Relaxed structures: In0.6875Al0.3125Sb/In0.8125Al0.1875Sb on InSb(001)

Each layer is strained to the substrate's lattice, and an alloy is one quasirandom cell.

A superlattice of the two layers (Al11In37Sb48), relaxed in r2SCAN:
96
Lattice="9.2306 0 0 0 9.2306 0 0 0 37.9903" pbc="T T T"
In 4.63 4.636 0.738
In 9.216 4.634 0.73
Al 4.631 9.216 0.746
In 9.217 9.211 0.742
Sb 6.827 0.007 2.301
Sb 2.307 4.63 2.329
Sb 2.405 9.214 2.276
Sb 6.924 4.607 2.355
In 2.342 2.302 3.931
In 6.89 6.929 3.933
In 6.89 2.301 3.967
In 2.344 6.929 3.954
Sb 0.008 2.299 5.537
Sb 9.218 6.933 5.512
Sb 4.607 2.395 5.639
Sb 4.632 6.835 5.615
In 4.633 9.218 7.147
In 9.21 9.217 7.147
Al 4.63 4.63 7.158
In 9.212 4.63 7.151
Sb 6.827 4.616 8.747
Sb 2.4 4.704 8.672
Sb 2.306 9.143 8.725
Sb 6.921 0.002 8.802
In 2.338 2.315 10.214
Al 6.892 2.31 10.217
Al 2.337 6.921 10.212
Al 6.895 6.922 10.214
Sb 0.002 6.913 11.604
Sb 9.143 2.318 11.679
Sb 4.616 7.007 11.702
Sb 4.703 2.225 11.778
In 4.629 4.634 13.278
In 9.216 4.635 13.275
Al 4.63 9.215 13.276
In 9.218 9.212 13.276
Sb 2.405 0.007 14.806
Sb 6.825 9.215 14.83
Sb 2.306 4.606 14.873
Sb 6.924 4.629 14.899
In 2.342 2.294 16.497
In 6.89 2.294 16.475
In 2.342 6.935 16.461
In 6.889 6.936 16.496
Sb 0.008 6.953 18.048
Sb 9.216 2.277 18.074
Sb 4.608 6.842 18.15
Sb 4.633 2.388 18.175
In 9.212 4.629 19.65
Al 4.631 4.63 19.68
In 4.632 9.217 19.697
In 9.209 9.216 19.725
Sb 2.387 4.616 21.163
Sb 6.842 4.702 21.24
Sb 2.321 0.001 21.296
Sb 6.903 9.141 21.371
In 2.342 2.348 22.847
In 6.891 2.342 22.84
In 2.338 6.884 22.849
Al 6.891 6.884 22.846
Sb 9.143 6.907 24.336
Sb 0 2.315 24.412
Sb 4.701 6.831 24.435
Sb 4.618 2.396 24.513
Al 4.631 4.631 26.001
In 9.218 4.631 26.003
In 4.629 9.211 26.003
In 9.216 9.208 26.003
Sb 2.397 4.625 27.511
Sb 6.834 4.614 27.535
Sb 6.913 0 27.646
Sb 2.316 9.222 27.621
In 2.343 2.347 29.208
In 6.89 2.347 29.214
In 2.343 6.884 29.203
In 6.888 6.883 29.208
Sb 9.223 2.334 30.798
Sb 0.001 6.894 30.773
Sb 4.626 2.403 30.903
Sb 4.615 6.828 30.879
Al 4.631 4.631 32.43
In 9.211 4.629 32.447
In 4.633 9.218 32.402
In 9.209 9.215 32.376
Sb 2.406 4.618 33.941
Sb 2.3 0 33.967
Sb 6.821 4.702 34.018
Sb 6.927 9.144 34.044
In 2.344 2.309 35.571
In 6.891 2.307 35.569
In 2.339 6.923 35.577
Al 6.89 6.926 35.571
Sb 0.002 2.313 37.136
Sb 9.142 6.916 37.06
Sb 4.617 2.216 37.239
Sb 4.704 7.018 37.162
